Relaxed structures from a DFT study of CCHCHC adsorbed on Si-terminated NbSi2(10-12)

They can include metastable forms and reference structures, such as a clean host or a free molecule. Learned potentials proposed many of the starting structures, and made any amorphous part.

A slab (C4H2Nb27Si60), relaxed in rev-vdW-DF2 with the first 45 atoms held:
93
Lattice="14.3393 0 0 -4.658 10.7008 0 0 0 22.5" pbc="T T F"
Si 10.837 1.617 6
Si 6.56 2.243 6.037
Si -0.275 5.184 6
Si 9.787 5.81 6.037
Si 2.952 8.751 6
Si -1.325 9.377 6.037
Si 13.782 0.504 6.487
Si 2.67 4.071 6.487
Si 5.897 7.638 6.487
Nb 8.364 0.541 6.881
Si 4.105 1.081 6.863
Nb 11.592 4.108 6.881
Si 7.332 4.648 6.863
Nb 0.479 7.674 6.881
Si 10.559 8.215 6.863
Nb 0.284 2.986 7.313
Nb 3.511 6.553 7.313
Nb 6.738 10.12 7.313
Nb 1.702 0.082 7.744
Nb 4.929 3.648 7.744
Nb 8.156 7.215 7.744
Si 9.119 3.031 7.763
Si -1.993 6.598 7.763
Si 1.234 10.165 7.763
Si 12.238 1.901 8.138
Si 1.126 5.468 8.138
Si 4.353 9.035 8.138
Si 6.803 2.023 8.588
Si 2.526 2.649 8.626
Si 10.03 5.59 8.588
Si 5.753 6.216 8.626
Si -1.082 9.157 8.588
Si 8.981 9.783 8.626
Si 9.748 0.911 9.076
Si -1.364 4.478 9.076
Si 1.863 8.045 9.076
Nb 4.331 0.947 9.47
Si 0.071 1.487 9.451
Nb 7.558 4.514 9.47
Si 3.298 5.054 9.451
Nb 10.785 8.081 9.47
Si 6.525 8.621 9.451
Nb 10.589 3.393 9.901
Nb -0.523 6.96 9.901
Nb 2.704 10.526 9.901
Nb 12.01 0.503 10.344
Si 5.088 3.432 10.308
Nb 0.896 4.062 10.308
Si 8.299 7.011 10.338
Nb 4.11 7.625 10.338
Si -2.801 10.552 10.313
Si 8.201 2.3 10.681
Si 11.469 5.861 10.705
Si 0.332 9.432 10.704
Si 2.738 2.409 11.208
Si 12.846 3.055 11.153
Si 1.703 6.621 11.168
Si 4.949 10.172 11.215
Si 5.915 6.004 11.329
Si 9.17 9.563 11.276
Si 9.01 4.826 11.6
Si 5.684 1.329 11.71
Si -2.167 8.458 11.696
Nb 0.347 1.397 12.025
Nb 3.492 4.911 12.017
Si 10.406 1.943 12.145
Si -0.667 5.498 12.175
Nb 6.737 8.498 12.215
Si 2.508 9.074 12.17
Nb 3.354 0.197 12.396
Nb 6.586 3.752 12.396
Nb 9.843 7.313 12.396
Nb 7.952 0.913 12.809
Si 1.176 3.86 12.938
Nb 11.2 4.469 12.872
Nb 0.071 8.018 12.862
Si 12.402 0.751 13.015
Si 3.959 7.265 13.022
Si 4.16 2.627 13.196
Si 7.644 6.038 13.154
Si -3.64 9.774 13.199
Si -1.125 3.07 13.594
Si 8.909 3.319 13.625
Si 1.693 6.189 13.604
Si -2.196 6.886 13.616
Si 1.026 10.454 13.619
Si 5.03 10.047 13.803
C 5.173 8.19 14.005
C 6.915 10.137 13.962
C 7.403 8.93 14.522
C 6.443 7.86 14.558
H 8.429 8.786 14.874
H 6.648 6.922 15.092

A slab (C4H2Nb27Si60), relaxed in rev-vdW-DF2 with the first 45 atoms held:
93
Lattice="14.3393 0 0 -4.658 10.7008 0 0 0 22.5" pbc="T T F"
Si 10.837 1.617 6
Si 6.56 2.243 6.037
Si -0.275 5.184 6
Si 9.787 5.81 6.037
Si 2.952 8.751 6
Si -1.325 9.377 6.037
Si 13.782 0.504 6.487
Si 2.67 4.071 6.487
Si 5.897 7.638 6.487
Nb 8.364 0.541 6.881
Si 4.105 1.081 6.863
Nb 11.592 4.108 6.881
Si 7.332 4.648 6.863
Nb 0.479 7.674 6.881
Si 10.559 8.215 6.863
Nb 0.284 2.986 7.313
Nb 3.511 6.553 7.313
Nb 6.738 10.12 7.313
Nb 1.702 0.082 7.744
Nb 4.929 3.648 7.744
Nb 8.156 7.215 7.744
Si 9.119 3.031 7.763
Si -1.993 6.598 7.763
Si 1.234 10.165 7.763
Si 12.238 1.901 8.138
Si 1.126 5.468 8.138
Si 4.353 9.035 8.138
Si 6.803 2.023 8.588
Si 2.526 2.649 8.626
Si 10.03 5.59 8.588
Si 5.753 6.216 8.626
Si -1.082 9.157 8.588
Si 8.981 9.783 8.626
Si 9.748 0.911 9.076
Si -1.364 4.478 9.076
Si 1.863 8.045 9.076
Nb 4.331 0.947 9.47
Si 0.071 1.487 9.451
Nb 7.558 4.514 9.47
Si 3.298 5.054 9.451
Nb 10.785 8.081 9.47
Si 6.525 8.621 9.451
Nb 10.589 3.393 9.901
Nb -0.523 6.96 9.901
Nb 2.704 10.526 9.901
Nb 11.997 0.496 10.306
Si 5.086 3.43 10.311
Nb 0.902 4.057 10.306
Si 8.313 6.995 10.319
Nb 4.114 7.636 10.304
Si -2.769 10.57 10.348
Si 8.225 2.29 10.7
Si 11.448 5.864 10.703
Si 0.338 9.431 10.763
Si 12.839 3.064 11.172
Si 5.956 6.015 11.246
Si 1.733 6.616 11.155
Si 9.153 9.544 11.2
Si 4.941 10.191 11.173
Si 2.754 2.417 11.315
Si 5.706 1.316 11.674
Si 8.949 4.907 11.696
Si -2.178 8.439 11.701
Nb 0.302 1.375 12.045
Nb 3.537 4.968 12.009
Nb 6.757 8.52 12.045
Si 10.462 1.892 12.216
Si -0.645 5.424 12.211
Si 2.567 9.056 12.174
Nb 6.615 3.784 12.364
Nb 9.814 7.334 12.406
Nb 3.345 0.146 12.597
Si 12.253 0.24 12.943
Nb 7.945 0.9 12.872
Si 1.169 3.791 12.936
Nb 11.192 4.438 12.857
Si 4.366 7.415 12.913
Nb 0.075 7.978 12.905
Si 7.432 6.196 13.209
Si -3.774 9.77 13.168
Si 4.325 2.917 13.29
Si 12.799 2.597 13.577
Si 8.918 3.299 13.586
Si 1.801 6.211 13.567
Si -2.2 6.781 13.577
Si 5.057 9.892 13.581
Si 5.649 0.29 14.053
C -0.221 9.556 14.279
C 4.182 1.49 14.398
C 3.085 0.782 14.928
C -1.416 10.056 14.88
H 2.168 1.252 15.292
H -2.182 9.391 15.294

A slab (C4H2Nb27Si60), relaxed in rev-vdW-DF2 with the first 45 atoms held:
93
Lattice="14.3393 0 0 -4.658 10.7008 0 0 0 22.5" pbc="T T F"
Si 10.837 1.617 6
Si 6.56 2.243 6.037
Si -0.275 5.184 6
Si 9.787 5.81 6.037
Si 2.952 8.751 6
Si -1.325 9.377 6.037
Si 13.782 0.504 6.487
Si 2.67 4.071 6.487
Si 5.897 7.638 6.487
Nb 8.364 0.541 6.881
Si 4.105 1.081 6.863
Nb 11.592 4.108 6.881
Si 7.332 4.648 6.863
Nb 0.479 7.674 6.881
Si 10.559 8.215 6.863
Nb 0.284 2.986 7.313
Nb 3.511 6.553 7.313
Nb 6.738 10.12 7.313
Nb 1.702 0.082 7.744
Nb 4.929 3.648 7.744
Nb 8.156 7.215 7.744
Si 9.119 3.031 7.763
Si -1.993 6.598 7.763
Si 1.234 10.165 7.763
Si 12.238 1.901 8.138
Si 1.126 5.468 8.138
Si 4.353 9.035 8.138
Si 6.803 2.023 8.588
Si 2.526 2.649 8.626
Si 10.03 5.59 8.588
Si 5.753 6.216 8.626
Si -1.082 9.157 8.588
Si 8.981 9.783 8.626
Si 9.748 0.911 9.076
Si -1.364 4.478 9.076
Si 1.863 8.045 9.076
Nb 4.331 0.947 9.47
Si 0.071 1.487 9.451
Nb 7.558 4.514 9.47
Si 3.298 5.054 9.451
Nb 10.785 8.081 9.47
Si 6.525 8.621 9.451
Nb 10.589 3.393 9.901
Nb -0.523 6.96 9.901
Nb 2.704 10.526 9.901
Nb 12.006 0.491 10.326
Si 5.087 3.424 10.318
Nb 0.899 4.063 10.307
Si 8.318 6.993 10.341
Nb 4.106 7.621 10.295
Si -2.8 10.553 10.318
Si 8.217 2.291 10.697
Si 11.459 5.847 10.708
Si 0.328 9.43 10.704
Si 12.84 3.041 11.147
Si 2.738 2.429 11.232
Si 1.721 6.621 11.159
Si 9.223 9.572 11.209
Si 4.953 10.161 11.205
Si 5.96 6.019 11.264
Si 5.698 1.312 11.704
Si 8.928 4.891 11.692
Si -2.191 8.441 11.713
Nb 0.332 1.388 12.041
Si 10.4 1.929 12.146
Nb 3.534 4.952 12.051
Nb 6.798 8.51 12.112
Si 2.502 9.03 12.149
Si -0.65 5.493 12.216
Nb 3.359 0.193 12.403
Nb 6.584 3.74 12.405
Nb 9.781 7.342 12.465
Si 12.348 0.536 12.945
Nb 7.946 0.883 12.852
Si 1.18 3.891 12.933
Nb 11.193 4.455 12.862
Si 4.322 7.492 12.932
Nb 0.065 8.024 12.862
Si 4.184 2.626 13.199
Si -3.645 9.795 13.211
Si 7.355 5.984 13.335
Si -1.168 3.009 13.572
Si 8.93 3.261 13.632
Si 1.817 6.318 13.576
Si -2.205 6.864 13.632
Si 1.031 10.425 13.621
Si 5.003 9.849 13.694
C 8.047 7.581 13.815
C 6.869 9.945 13.96
C 8.077 8.232 15.113
C 7.488 9.449 15.196
H 8.593 7.767 15.96
H 7.51 10.061 16.103
